Relaxed surfaces of Tl3PS4 (Pnma)

Miller indices refer to the conventional cell with roughly a = 8.7 Å, b = 10.7 Å, c = 8.9 Å. A slab's termination, or an adsorbate's site, needn't be the most stable one. Unless it was free, the lattice is the bulk crystal's, which may come from another functional.

A (010) slab (4 P, 16 S and 12 Tl atoms), relaxed in r2SCAN+rVV10:
32
Lattice="8.7592 0 0 0 8.991 0 0 0 24.1349" pbc="T T F"
Tl 8.305 1.853 7.288
Tl 3.925 2.642 7.288
S 7.396 4.849 7.728
S 3.017 8.638 7.728
S 6.147 2.173 9.318
S 1.767 2.322 9.318
S 4.453 5.005 9.34
S 0.073 8.482 9.34
P 1.977 0.243 9.357
P 6.357 4.252 9.357
Tl 0.998 5.583 9.41
Tl 5.378 7.904 9.41
S 7.324 4.756 11.09
S 2.944 8.731 11.09
Tl 8.283 1.735 11.566
Tl 3.903 2.76 11.566
Tl 4.856 6.231 12.569
Tl 0.477 7.256 12.569
S 5.815 0.26 13.045
S 1.435 4.235 13.045
Tl 3.381 1.087 14.724
Tl 7.761 3.408 14.724
S 8.686 0.51 14.795
S 4.307 3.986 14.795
P 2.402 4.739 14.778
S 6.992 6.669 14.817
S 2.612 6.818 14.817
P 6.782 8.748 14.778
S 5.742 0.353 16.407
S 1.363 4.143 16.407
Tl 4.834 6.349 16.847
Tl 0.454 7.138 16.847

A (011) slab (8 P, 32 S and 24 Tl atoms), relaxed in r2SCAN+rVV10:
64
Lattice="8.7592 0 0 0 14.018 0 0 0 27.3724" pbc="T T F"
S 1.297 0.012 7.278
S 3.083 7.021 7.278
Tl 5.289 5.303 8.148
S 0.084 5.767 8.116
Tl 7.849 12.312 8.148
S 4.295 12.776 8.116
Tl 4.782 1.776 8.491
Tl 8.357 8.785 8.491
P 1.942 6.255 8.758
P 2.438 13.264 8.758
Tl 0.509 2.522 9.038
Tl 3.87 9.531 9.038
S 2.856 4.621 9.632
S 1.524 11.63 9.632
S 6.955 0.552 10.158
S 6.184 7.561 10.158
S 2.646 0.689 10.265
S 1.733 7.698 10.265
S 5.725 3.495 11.117
S 7.414 10.504 11.117
Tl 8.295 5.599 11.232
Tl 4.843 12.608 11.232
P 6.802 1.88 11.749
P 6.337 8.889 11.749
Tl 3.891 6.27 12.082
Tl 0.489 13.279 12.082
S 8.688 2.423 12.309
S 4.45 9.432 12.309
Tl 3.33 2.633 12.804
Tl 1.05 9.642 12.804
S 5.823 0.945 13.28
S 7.316 7.954 13.28
S 1.444 6.064 14.092
S 2.936 13.073 14.092
Tl 7.709 4.376 14.568
Tl 5.43 11.385 14.568
S 4.309 4.586 15.063
S 0.071 11.595 15.063
Tl 8.27 0.739 15.29
Tl 4.868 7.748 15.29
P 2.422 5.129 15.623
P 1.957 12.138 15.623
Tl 3.916 1.41 16.14
Tl 0.464 8.419 16.14
S 1.345 3.514 16.256
S 3.035 10.523 16.256
S 7.026 6.32 17.108
S 6.113 13.329 17.108
S 2.576 6.457 17.214
S 1.804 13.466 17.214
S 7.235 2.388 17.74
S 5.903 9.397 17.74
Tl 4.889 4.487 18.334
Tl 8.25 11.496 18.334
P 6.322 0.754 18.614
P 6.817 7.763 18.614
Tl 0.402 5.233 18.882
Tl 3.978 12.242 18.882
Tl 0.91 1.706 19.224
Tl 3.47 8.715 19.224
S 4.464 1.242 19.257
S 8.675 8.251 19.257
S 5.676 6.997 20.095
S 7.463 14.006 20.095

A (121) slab (12 P, 48 S and 36 Tl atoms), relaxed in r2SCAN+rVV10:
96
Lattice="12.5524 0 0 -0.3279 16.5264 0 0 0 28.8133" pbc="T T F"
Tl 7.498 14.222 7.365
S 5.221 16.243 8.099
S 9.381 0.032 8.232
S 3.348 13.469 8.374
S 10.335 13.475 8.717
Tl 11.409 2.348 8.793
S -0.263 16.196 8.803
P 10.442 15.429 9.241
P 4.515 14.829 9.34
S 1.684 3.854 9.469
Tl 4.889 11.225 9.553
Tl 2.997 6.499 9.731
Tl 4.405 2.164 10.01
S 8.469 3.381 10.095
S 6.163 13.789 10.139
Tl 1.114 13.835 10.274
S 5.65 5.188 10.373
Tl 10.462 5.543 10.469
Tl 7.521 0.316 10.557
Tl 6.761 8.004 10.904
S 3.507 15.659 10.937
Tl 1.235 9.291 11.228
Tl 9.072 12.753 11.276
S 10.05 15.61 11.27
P 7.193 4.28 11.392
P 1.314 3.947 11.466
Tl 0.661 0.337 11.871
S 11.963 3.289 11.882
S 3.118 11.507 11.995
S 11.799 11.502 12.006
S 1.53 5.875 12.14
S 9.899 8.696 12.286
S 8.181 5.763 12.448
S 2.653 2.751 12.483
S 4.133 8.344 12.506
S 6.349 10.863 12.535
S 6.427 2.877 12.672
P 4.455 10.301 13.036
Tl 5.041 13.86 12.994
P 11.055 10.063 13.253
Tl 9.264 1.735 13.408
Tl 4.432 5.097 13.437
Tl 11.368 6.307 13.828
S 7.788 15.493 13.786
S 0.175 9.048 13.994
S 1.88 15.123 14.03
Tl 4.426 0.617 14.32
Tl 10.63 14.072 14.269
Tl 7.799 8.911 14.493
Tl 1.266 11.982 14.544
S 12.05 0.48 14.819
S 10.017 10.93 14.783
Tl 0.857 3.221 14.985
S 4.109 10.561 15.027
Tl 7.792 4.431 15.377
Tl 2.961 7.792 15.405
P 0.842 15.991 15.56
Tl 6.855 12.194 15.819
P 7.442 15.753 15.777
S 5.797 6.651 16.141
S 8.092 1.183 16.307
S 9.572 6.776 16.33
S 5.548 15.19 16.278
S 4.044 3.765 16.366
S 2.326 0.831 16.527
S 10.694 3.652 16.673
S 8.778 14.547 16.818
S 0.098 14.552 16.808
S 0.261 6.239 16.932
Tl 11.563 9.19 16.943
P 10.911 5.58 17.347
P 5.032 5.247 17.421
S 1.847 10.444 17.544
Tl 2.825 13.301 17.538
Tl 10.989 0.237 17.585
Tl 5.463 1.524 17.909
S 8.39 10.395 17.876
Tl 1.763 3.984 18.345
Tl 4.704 9.211 18.257
S 6.575 4.339 18.44
Tl 10.782 12.218 18.54
S 3.755 6.146 18.719
S 5.734 12.264 18.674
Tl 7.819 7.364 18.803
Tl 9.227 3.028 19.083
S 10.54 5.674 19.344
Tl 7.008 14.828 19.26
P 7.382 11.225 19.473
P 1.454 10.625 19.572
Tl 0.816 7.18 20.02
S 12.159 9.857 20.01
S 1.561 12.578 20.096
S 8.549 12.584 20.439
S 2.844 9.496 20.581
S 6.676 9.811 20.714
Tl 4.399 11.832 21.448

A (021) slab (12 P, 48 S and 36 Tl atoms), relaxed in r2SCAN+rVV10 with the first 60 atoms held:
96
Lattice="8.7592 0 0 0 20.9528 0 0 0 31.442" pbc="T T F"
Tl 3.353 2.239 11.62
Tl 4.879 18.878 11.578
S 1.411 5.836 11.815
S 7.348 16.84 12.131
Tl 0.5 19.693 12.066
S 6.135 13.727 12.225
S 1.755 13.844 12.295
S 2.969 10.731 12.389
Tl 4.879 7.878 12.453
S 5.79 0.782 12.705
Tl 7.733 4.379 12.9
Tl 0.5 8.693 12.941
S 4.32 4.772 13.135
P 6.326 15.495 13.282
P 2.433 5.457 13.545
S 4.44 16.18 13.692
Tl 8.26 12.259 13.886
Tl 1.027 16.574 13.927
S 2.969 20.17 14.122
S 5.79 10.222 14.438
Tl 3.88 13.075 14.374
S 7.004 7.109 14.532
S 2.624 7.226 14.602
S 1.411 4.113 14.696
Tl 8.26 1.259 14.761
S 7.348 15.117 15.012
Tl 3.88 2.075 15.249
Tl 5.406 18.714 15.207
S 0.06 19.107 15.442
P 6.813 8.877 15.59
P 1.947 19.792 15.852
S 8.699 9.562 16
Tl 4.879 5.641 16.193
Tl 3.353 9.955 16.235
S 1.411 13.552 16.43
S 7.348 3.604 16.746
Tl 0.5 6.457 16.681
S 6.135 0.49 16.84
S 1.755 0.608 16.91
S 2.969 18.447 17.004
Tl 4.879 15.594 17.068
S 5.79 8.499 17.32
Tl 7.733 12.096 17.515
Tl 0.5 16.41 17.556
S 4.32 12.489 17.75
P 6.326 2.259 17.897
P 2.433 13.174 18.16
S 4.44 2.944 18.307
Tl 1.027 3.337 18.542
Tl 8.26 19.976 18.501
S 2.969 6.934 18.737
Tl 3.88 20.791 18.989
S 7.004 14.825 19.147
S 5.79 17.938 19.053
S 2.624 14.942 19.217
S 1.411 11.829 19.311
Tl 8.26 8.976 19.376
S 7.348 1.88 19.627
Tl 5.406 5.477 19.822
Tl 3.88 9.791 19.864
S 1.232 18.992 7.357
Tl 4.819 0.125 7.944
Tl 0.483 0.901 8.411
S 4.264 18.012 8.489
Tl 7.807 17.564 8.696
P 2.421 18.671 8.965
S 2.971 12.459 9.509
S 5.738 2.509 9.822
S 6.996 20.376 9.863
S 2.638 20.494 9.98
Tl 8.352 14.347 10.247
S 1.5 17.369 10.286
Tl 3.863 15.309 10.519
Tl 5.265 11.119 10.681
S 0.069 11.384 10.825
P 6.776 1.208 10.965
P 1.934 12.062 11.207
S 8.665 1.868 11.35
S 0.095 5.848 20.092
P 6.825 16.607 20.235
P 1.984 6.508 20.477
S 8.69 17.285 20.617
Tl 3.494 17.55 20.761
Tl 4.896 13.36 20.923
S 7.259 11.3 21.156
Tl 0.407 14.322 21.195
S 6.121 8.175 21.462
S 3.022 5.208 21.62
S 1.763 8.293 21.579
S 5.788 16.211 21.933
P 6.338 9.998 22.477
Tl 0.952 11.105 22.746
Tl 8.276 6.816 23.031
S 4.495 10.657 22.953
Tl 3.94 7.591 23.498
S 7.527 9.677 24.085

A (111) slab (8 P, 32 S and 24 Tl atoms), relaxed in r2SCAN+rVV10 with the first 22 atoms held:
64
Lattice="12.5524 0 0 6.1122 12.4511 0 0 0 25.0056" pbc="T T F"
S 12.042 10.341 10.784
S 6.546 4.036 10.921
S 3.82 5.97 10.936
Tl 14.175 3.885 11.18
S 10.537 5.754 11.306
Tl 5.355 1.244 11.382
Tl 13.309 7.443 11.428
S 6.543 9.959 11.438
Tl 10.934 0.002 11.487
S 15.272 9.948 11.458
Tl 9.333 3.181 12.386
Tl 9.332 9.27 12.619
S 3.392 2.503 13.548
Tl 7.73 12.449 13.519
S 12.122 2.492 13.568
Tl 5.355 5.008 13.578
Tl 13.309 11.207 13.623
S 8.127 6.697 13.699
Tl 4.489 8.567 13.826
S 14.844 6.481 14.07
S 12.118 8.415 14.085
S 6.623 2.11 14.222
Tl 9.475 0.165 7.601
S 5.642 5.61 8.135
S 9.523 5.626 8.129
Tl 13.246 1.945 8.222
Tl 7.642 3.349 8.169
S 14.224 10.012 8.255
Tl 11.468 8.125 8.363
S 5.711 11.512 8.572
Tl 10.549 11.887 8.57
S 12.757 5.333 8.798
S 8.548 9.723 8.769
Tl 4.455 8.592 9.232
S 3.81 3.028 9.303
P 10.885 4.887 9.469
S 10.663 2.842 9.653
P 4.91 4.683 9.771
P 7.276 10.941 9.793
S 8.108 0.354 10.108
P 13.937 10.767 10.12
Tl 7.714 6.909 10.245
S 2.15 0.218 10.351
S 16.514 12.233 14.654
Tl 10.95 5.542 14.76
P 4.727 1.684 14.886
S 10.557 12.097 14.897
P 11.389 1.51 15.213
P 13.754 7.768 15.235
S 8.001 9.609 15.352
P 7.78 7.564 15.537
S 14.854 9.423 15.703
Tl 14.209 3.859 15.773
S 10.117 2.728 16.236
S 5.908 7.118 16.207
Tl 8.115 0.565 16.436
S 12.953 0.939 16.434
Tl 7.197 4.326 16.643
S 4.441 2.439 16.75
Tl 11.023 9.102 16.836
Tl 5.419 10.506 16.784
S 9.142 6.825 16.877
S 13.023 6.841 16.871
Tl 9.189 12.286 17.405

A (010) slab (8 P, 32 S and 24 Tl atoms), relaxed in r2SCAN+rVV10 with the first 36 atoms held:
64
Lattice="8.7592 0 0 0 8.991 0 0 0 34.8897" pbc="T T F"
Tl 8.26 1.773 11.558
Tl 3.88 2.723 11.558
Tl 4.879 6.268 12.577
Tl 0.5 7.219 12.577
S 5.79 0.308 13.078
S 1.411 4.188 13.078
S 8.699 0.543 14.756
Tl 3.353 1.001 14.756
Tl 7.733 3.495 14.756
S 4.32 3.953 14.756
P 2.433 4.751 14.756
S 7.004 6.675 14.756
S 2.624 6.812 14.756
P 6.813 8.736 14.756
S 5.79 0.308 16.435
S 1.411 4.188 16.435
Tl 4.879 6.268 16.935
Tl 0.5 7.219 16.935
Tl 8.26 1.773 17.955
Tl 3.88 2.723 17.955
S 7.348 4.803 18.455
S 2.969 8.683 18.455
P 1.947 0.255 20.134
S 6.135 2.179 20.134
S 1.755 2.316 20.134
P 6.326 4.24 20.134
S 4.44 5.038 20.134
Tl 1.027 5.496 20.134
Tl 5.406 7.99 20.134
S 0.06 8.448 20.134
S 7.348 4.803 21.812
S 2.969 8.683 21.812
Tl 8.26 1.773 22.312
Tl 3.88 2.723 22.312
Tl 4.879 6.268 23.332
Tl 0.5 7.219 23.332
Tl 8.298 1.849 7.283
Tl 3.918 2.646 7.283
S 7.392 4.846 7.729
S 3.013 8.641 7.729
S 6.138 2.171 9.313
S 1.759 2.324 9.313
S 4.444 5.002 9.34
S 0.065 8.484 9.34
P 1.968 0.245 9.355
P 6.347 4.251 9.355
Tl 0.994 5.588 9.41
Tl 5.374 7.898 9.41
S 7.321 4.757 11.084
S 2.942 8.73 11.084
S 5.818 0.261 23.806
S 1.438 4.234 23.806
Tl 3.385 1.093 25.48
Tl 7.765 3.403 25.48
P 2.412 4.74 25.535
P 6.791 8.746 25.535
S 8.694 0.507 25.55
S 4.315 3.989 25.55
S 7 6.667 25.577
S 2.621 6.82 25.577
S 5.746 0.35 27.161
S 1.367 4.145 27.161
Tl 4.841 6.345 27.607
Tl 0.461 7.142 27.607
